Relaxed structures: amorphous As40S49.8Se10.2

A learned potential made each cell by melting and quenching, and set its density. DFT then relaxed only the atoms.

A cell of the glass (As32S40Se8), relaxed in r2SCAN-D3:
80
Lattice="13.0826 0 0 0 13.0826 0 0 0 13.0826" pbc="T T T"
S 0.559 7.253 0.083
As 9.313 8.507 0.214
S 7.168 1.022 0.538
S 1.437 12.17 0.549
S 0.624 3.367 1.227
As 3.485 11.542 1.332
As 11.429 3.316 1.366
As 2.226 6.451 1.39
S 11.461 12.718 1.488
S 4.419 0.484 1.845
S 3.371 8.336 1.829
As 10.491 5.725 1.853
S 9.028 8.467 2.458
As 0.311 12.083 2.522
As 7.314 6.932 2.587
Se 13.002 9.701 2.577
S 8.536 4.963 2.69
As 2.212 3.42 2.882
S 0.617 6.592 2.986
As 9.861 12.378 3.102
Se 9.14 1.586 3.485
S 3.125 11.153 3.524
As 11.412 2.335 3.636
As 2.049 9.112 3.554
Se 5.369 2.893 4.183
S 1.805 1.701 4.304
As 1.182 5.017 4.502
S 11.224 4.353 4.633
S 6.76 7.091 4.76
S 11.322 12.049 4.817
As 3.895 1.231 5.138
S 8.112 10.608 5.23
S 3.121 5.834 5.317
Se 10.232 7.672 5.506
As 8.486 6.01 5.783
S 0.276 7.5 6.3
As 5.31 3.936 6.389
As 9.985 11.177 6.423
As 6.898 11.944 6.593
As 11.328 4.151 6.883
Se 3.59 8.686 6.873
S 1.146 11.13 7.043
Se 8.86 0.129 7.102
S 3.913 2.338 7.148
S 7.395 3.175 7.064
S 0.474 3.906 7.322
As 2.198 6.716 7.269
As 11.484 6.704 7.316
S 7.896 6.557 7.922
As 1.067 0.102 8.035
S 11.86 0.295 8.291
S 6.936 10.426 8.324
S 3.977 12.002 8.382
As 2.597 10.167 8.49
As 7.594 4.49 8.863
As 0.193 3.058 9.473
Se 5.247 4.711 9.504
S 6.405 0.652 9.715
As 5.701 11.528 9.833
S 11.284 3.963 10.015
S 9.822 10.63 10.093
Se 12.61 7.521 10.15
S 1.329 12.71 10.252
As 8.603 0.574 10.409
S 3.049 7.289 10.498
As 12.164 13.02 10.519
S 11.769 10.784 10.731
S 1.381 4.474 10.786
S 4.539 8.67 10.882
As 1.336 8.488 11.428
S 8.631 11.627 11.447
As 12.497 5.398 11.457
As 6.341 7.332 11.469
As 5.917 4.092 11.799
S 8.447 1.877 12.256
S 4.206 2.933 12.643
As 5.049 0.811 12.779
S 9.619 6.274 12.831
S 5.256 5.957 12.899
S 7.066 8.92 12.876

A cell of the glass (As32S40Se8), relaxed in r2SCAN-D3:
80
Lattice="13.0826 0 0 0 13.0826 0 0 0 13.0826" pbc="T T T"
S 12.534 4.825 0.56
S 1.648 11.637 0.772
S 12.221 9.123 0.972
Se 7.56 1.506 1.445
As 1.391 9.634 1.439
As 11.625 11.952 1.721
S 8.964 4.72 2.041
S 6.722 10.284 2.008
As 6.29 6.444 2.089
S 4.25 7.448 2.087
As 9.224 12.03 2.3
Se 5.336 4.264 2.377
S 10.548 0.773 2.452
S 0.027 4.559 2.512
S 4.628 0.01 2.638
As 0.179 2.297 2.633
S 9.773 7.999 2.618
As 12.028 7.975 2.881
As 4.734 10.79 2.915
As 7.466 3.303 3.045
S 2.307 2.308 3.385
As 2.635 0.096 3.749
As 9.25 6.141 3.829
As 7.519 9.791 4.219
S 7.098 6.592 4.277
S 1.591 6.95 4.382
S 12.488 9.68 4.382
S 9.099 11.471 4.464
As 11.817 2.335 4.7
As 1.597 9.158 4.834
S 5.57 10.624 5.017
As 4.958 1.98 5.335
Se 12.717 0.332 5.648
S 3.54 0.318 5.866
Se 0.013 3.787 6.213
S 4.556 6.95 6.207
S 6.896 1.478 6.362
As 2.313 6.614 6.547
As 10.049 8.779 6.493
S 3.935 3.49 6.73
As 5.547 5.074 6.904
S 7.897 9.341 6.952
S 1.654 8.712 7.093
As 0.756 1.785 7.291
S 10.292 6.943 7.807
As 8.362 11.508 7.782
Se 11.161 10.426 7.929
As 6.44 1.006 8.547
S 6.271 11.823 8.564
Se 8.846 1.23 8.915
S 12.185 2.013 8.862
As 1.957 4.321 9.234
S 5.303 5.336 9.171
As 8.678 7.079 9.339
S 8.873 4.817 9.475
S 3.449 6.095 9.501
S 9.594 10.58 9.457
Se 2.992 0.742 9.684
S 12.172 0.154 9.765
S 0.443 5.176 10.609
As 3.358 2.862 10.77
S 3.828 10.718 10.861
As 8.755 1.109 11.342
S 7.184 2.892 11.34
S 6.876 9.462 11.305
S 9.8 7.541 11.354
As 8.633 4.767 11.729
As 3.548 12.744 11.804
S 10.534 2.367 11.871
S 5.861 0.083 12.001
As 12.191 0.741 11.981
S 6.805 6.081 12.014
S 1.88 2.657 12.454
As 1.483 4.928 12.627
As 7.987 7.991 12.619
Se 1.851 8.13 12.636
As 5.055 9.97 12.616
S 11.031 11.995 12.562
As 4.136 7.612 12.867
As 5.766 2.067 13.066

A cell of the glass (As32S40Se8), relaxed in r2SCAN-D3:
80
Lattice="13.0826 0 0 0 13.0826 0 0 0 13.0826" pbc="T T T"
S 0.205 9.199 0.403
Se 4.132 8.343 0.495
S 6.817 11.359 0.908
As 10.723 12.815 0.951
As 11.537 7.905 1.147
S 9.89 10.723 1.221
S 3.584 11.678 1.243
S 12.855 6.015 1.278
Se 5.505 6.668 1.294
As 11.254 4.367 1.474
Se 9.429 1.347 2.307
S 3.913 5.444 2.274
As 4.166 9.814 2.444
S 12.317 12.668 2.525
S 9.773 5.558 2.656
S 5.978 2.837 3.01
S 12.524 3.302 3.069
S 2.097 9.35 3.269
S 11.511 8.555 3.352
As 11.432 1.393 3.686
As 5.658 0.853 4.08
As 4.816 4.454 4.121
As 11.412 6.406 4.079
S 3.39 0.878 4.451
S 6.658 5.67 4.59
S 8.122 11.719 4.67
Se 1.812 6.379 5.132
S 7.358 8.737 5.215
As 0.461 11.539 5.34
As 2.664 8.646 5.354
S 4.746 11.005 5.562
S 11.288 11.734 5.656
As 8.547 0.568 5.752
S 10.095 6.752 5.883
As 5.869 7.255 6.047
As 9.642 4.534 6.144
S 6.384 1.282 6.191
As 6.923 10.649 6.304
S 0.882 0.3 6.627
Se 0.749 9.514 6.605
As 3.111 0.763 6.659
S 1.851 3.67 7.097
S 3.912 11.747 7.258
S 11.592 4.039 7.382
As 1.475 5.891 7.466
As 4.069 3.998 7.577
S 8.106 4.492 7.707
As 11.09 12.221 7.859
S 8.896 12.931 7.88
As 6.768 6.528 8.324
S 3.583 6.027 8.462
S 10.909 10.057 8.45
S 8.699 7.634 8.674
As 10.826 2.837 9.079
Se 5.582 8.809 9.052
As 0.167 2.123 9.409
S 4.464 2.641 9.405
As 7.775 9.465 9.614
As 0.961 10.861 9.86
S 0.92 3.937 10.532
Se 12.082 7.732 10.486
As 11.723 10.098 10.588
S 2.221 9.205 10.667
Se 10.627 4.504 10.839
As 12.558 0.514 11.149
S 7.091 4.574 11.133
As 3.788 3.813 11.164
S 5.412 0.149 11.426
S 8.469 1.578 11.539
S 1.31 12.364 11.549
As 0.938 7.764 11.888
S 8.076 8.839 11.895
As 8.905 3.715 12.249
S 2.987 2.213 12.534
S 5.817 3.705 12.487
As 8.506 10.932 12.493
As 5.048 11.255 12.601
As 1.072 3.435 12.741
As 6.648 1.33 12.846
S 12.624 1.839 12.948

A cell of the glass (As32S39Se8), relaxed in r2SCAN-D3:
79
Lattice="13.027 0 0 0 13.027 0 0 0 13.027" pbc="T T T"
As 4.862 4.608 0.334
As 11.683 2.52 0.35
As 2.565 10.76 0.39
S 4.578 9.768 0.647
As 11.768 12.396 0.627
S 0.851 0.358 0.689
As 0.66 8.055 0.85
S 10.362 4.297 0.864
Se 6.155 6.462 1.183
S 9.098 11.188 1.169
S 0.441 3.523 1.313
S 10.067 8.156 1.362
As 12.23 5.413 1.513
S 6.224 2.01 1.57
S 2.294 6.707 1.849
S 10.901 1.057 1.923
S 12.345 10.88 2.186
As 6.424 0.02 2.6
As 10.259 9.96 2.694
As 4.8 10.167 2.849
S 4.273 12.397 2.917
As 6.013 5.513 3.417
S 7.97 4.339 3.539
S 2.678 9.819 3.583
Se 3.359 2.866 3.8
As 2.383 7.571 3.908
Se 0.977 0.205 4.1
S 10.442 6.644 4.11
S 0.253 8.32 4.323
As 1.053 2.564 4.467
S 6.983 7.215 4.578
As 6.965 1.198 4.687
As 11.707 12.973 4.787
Se 10.983 2.257 5.096
As 8.621 5.745 5.177
As 12.244 6.704 5.504
As 4.593 1.69 5.565
S 7.519 12.233 5.7
S 5.832 11.155 6.176
Se 5.635 3.628 6.552
S 1.127 2.679 6.763
S 3.555 8.861 6.845
As 11.484 8.592 6.935
As 2.02 10.514 6.927
S 12.082 12.768 7.053
As 12.046 1.99 7.287
As 3.678 4.565 7.598
As 5.308 12.68 7.744
As 10.268 5.315 7.753
S 9.704 7.541 7.783
Se 2.958 12.421 8.118
S 5.003 6.278 8.311
S 0.088 8.134 8.462
Se 8.191 4.728 8.742
As 3.491 7.872 8.895
As 6.873 8.472 8.88
S 0.911 9.969 8.856
S 8.572 0.23 8.967
S 8.161 10.315 8.975
S 3.835 3.106 9.314
S 11.52 4.943 9.606
As 6.847 11.959 9.728
S 5 9.185 9.98
S 8.686 1.793 10.296
As 9.577 4.751 10.807
As 2.397 3.875 10.906
As 7.269 7.361 11.114
S 9.489 6.977 11.235
As 1.625 0.549 11.586
S 3.231 11.969 11.641
Se 6.459 3.79 11.731
S 3.483 5.629 11.878
S 1.627 9.096 12.149
S 8.798 1.146 12.244
S 3.076 2.179 12.253
As 6.496 1.471 12.429
S 7.401 9.227 12.385
S 12.815 6.445 12.581
As 9.598 9.556 12.633

A cell of the glass (As32S40Se8), relaxed in r2SCAN-D3:
80
Lattice="13.0826 0 0 0 13.0826 0 0 0 13.0826" pbc="T T T"
As 10.157 3.188 0.03
As 3.444 11.021 0.122
As 1.803 0.857 0.192
As 7.034 12.429 0.159
As 6.092 9.151 0.38
S 3.873 0.058 0.784
Se 8.139 10.38 0.853
S 1.604 4.843 0.974
S 11.929 8.094 0.989
S 0.593 12.048 1.174
As 1.946 7.204 1.47
Se 8.073 1.001 1.577
As 11.606 5.86 1.608
S 4.144 6.678 1.804
S 4.547 10.03 1.844
As 11.501 1.039 2.053
Se 9.309 6.235 2.264
As 3.504 4.572 2.369
Se 10.396 3.171 2.455
Se 0.392 1.673 3.301
As 10.766 11.153 3.348
As 1.22 12.487 3.289
S 6.988 8.081 3.691
As 7.567 13.037 3.687
S 2.275 5.006 4.244
S 5.742 4.928 4.45
S 12.766 11.232 4.404
S 12.031 6.263 4.582
S 10.201 9.298 4.64
As 9.761 6.362 4.667
Se 9.74 12.853 4.736
S 7.119 1.868 4.8
As 7.999 9.735 4.894
S 3.679 2.161 5.154
As 5.614 7.107 5.204
S 9.662 4.186 5.509
As 3.887 4.335 5.703
As 11.882 4.323 5.818
As 5.436 1.015 6.024
S 2.939 8.637 6.437
S 7.076 6.789 6.9
As 7.814 8.851 7.271
As 0.733 6.536 7.379
As 1.41 10.021 7.424
S 5.919 10.138 7.436
S 12.127 0.837 7.607
S 5.894 2.157 7.962
Se 11.764 5.443 7.977
S 0.925 0.216 8.059
S 0.046 8.44 8.341
As 4.33 8.763 8.268
S 8.979 0.934 8.533
S 10.746 10.938 8.67
S 2.241 5.604 8.838
Se 2.973 10.499 9.228
S 5.622 0.675 9.323
As 10.922 0.024 9.367
As 7.625 12.583 9.623
S 5.366 5.103 9.714
As 2.023 1.536 9.802
S 10.388 7.905 9.906
S 8.867 5.051 10.026
S 0.252 2.889 10.104
As 0.906 4.975 10.542
S 7.078 8.086 10.541
As 10.442 10.021 10.736
As 7.011 4.009 10.853
As 5.396 6.725 11.319
As 8.887 6.914 11.329
S 1.473 12.95 11.256
S 12.611 10.146 11.506
S 8.353 0.256 11.649
S 5.192 10.401 11.793
S 3.521 2.677 12.023
As 2.961 4.732 11.998
As 12.848 7.976 12.011
S 2.068 8.063 12.515
S 11.258 5.131 12.559
S 6.609 5.329 12.678
S 11.738 1.583 12.932

A cell of the glass (As32S40Se9), relaxed in r2SCAN-D3:
81
Lattice="13.1455 0 0 0 13.1455 0 0 0 13.1455" pbc="T T T"
Se 8.236 0.96 0.274
S 4.795 7.877 0.443
S 5.37 3.157 0.48
S 0.463 4.809 0.536
S 8.783 6.938 0.47
S 1.787 10.086 0.472
S 9.606 10.414 0.587
As 1.376 7.853 0.769
S 1.239 0.098 0.948
As 10.032 2.266 1.206
As 12.781 10.47 1.198
S 12.307 8.251 1.319
As 4.792 9.621 1.907
As 3.663 3.129 1.975
S 3.03 5.287 2.144
As 0.093 1.648 2.18
As 7.827 12.864 2.32
As 4.851 6.641 2.422
S 5.518 12.996 2.408
Se 11.12 0.501 2.493
S 11.256 4.961 2.661
S 6.911 9.086 2.699
S 7.898 4.736 2.926
As 1.919 12.273 2.918
S 3.636 8.331 3.382
As 9.536 6.208 3.494
As 13.054 5.952 3.644
Se 0.056 10.911 3.569
S 1.283 1.028 4.017
S 7.971 1.19 4.072
Se 4.86 3.165 4.052
As 5.748 0.89 4.409
As 7.27 10.361 4.548
As 7.535 4.4 5.156
S 8.981 9.034 5.207
Se 0.276 4.2 5.302
S 12.22 7.335 5.278
Se 6.077 6.327 5.544
S 9.478 5.472 5.67
S 2.433 6.658 6.086
S 5.99 9.53 6.238
As 7.562 7.894 6.621
As 0.303 6.084 6.772
S 2.604 1.876 6.967
S 12.425 1.036 7.077
As 1.308 0.025 7.226
S 9.229 0.026 7.685
As 3.343 7.851 7.729
S 6.201 1.25 7.888
S 11.289 10.904 7.989
S 9.122 3.11 8.209
Se 1.468 9.308 8.202
S 2.068 3.273 8.415
As 9.086 10.917 8.427
As 4.042 4.445 8.462
Se 4.442 11.481 8.608
As 11.363 13.076 8.719
S 10.3 5.911 8.999
S 10.439 7.936 9.095
As 8.073 1.467 9.188
As 4.487 0.662 9.283
As 8.1 5.194 9.368
S 3.191 6.284 9.439
Se 1.114 12.74 9.612
As 2.506 10.744 9.865
S 5.22 3.804 10.315
S 7.19 7.168 10.534
S 13.036 4.458 10.565
S 8.72 11.349 10.62
As 10.97 8.109 11.342
S 11.991 10.112 11.294
S 5.323 0.569 11.395
S 8.395 4.213 11.388
S 1.301 7.492 11.688
As 4.139 2.49 11.85
As 1.65 5.229 11.777
As 10.509 11.643 12.103
As 8.712 8.793 12.287
As 11.71 4.553 12.419
As 7.127 5.899 12.37
S 11.475 2.264 12.584
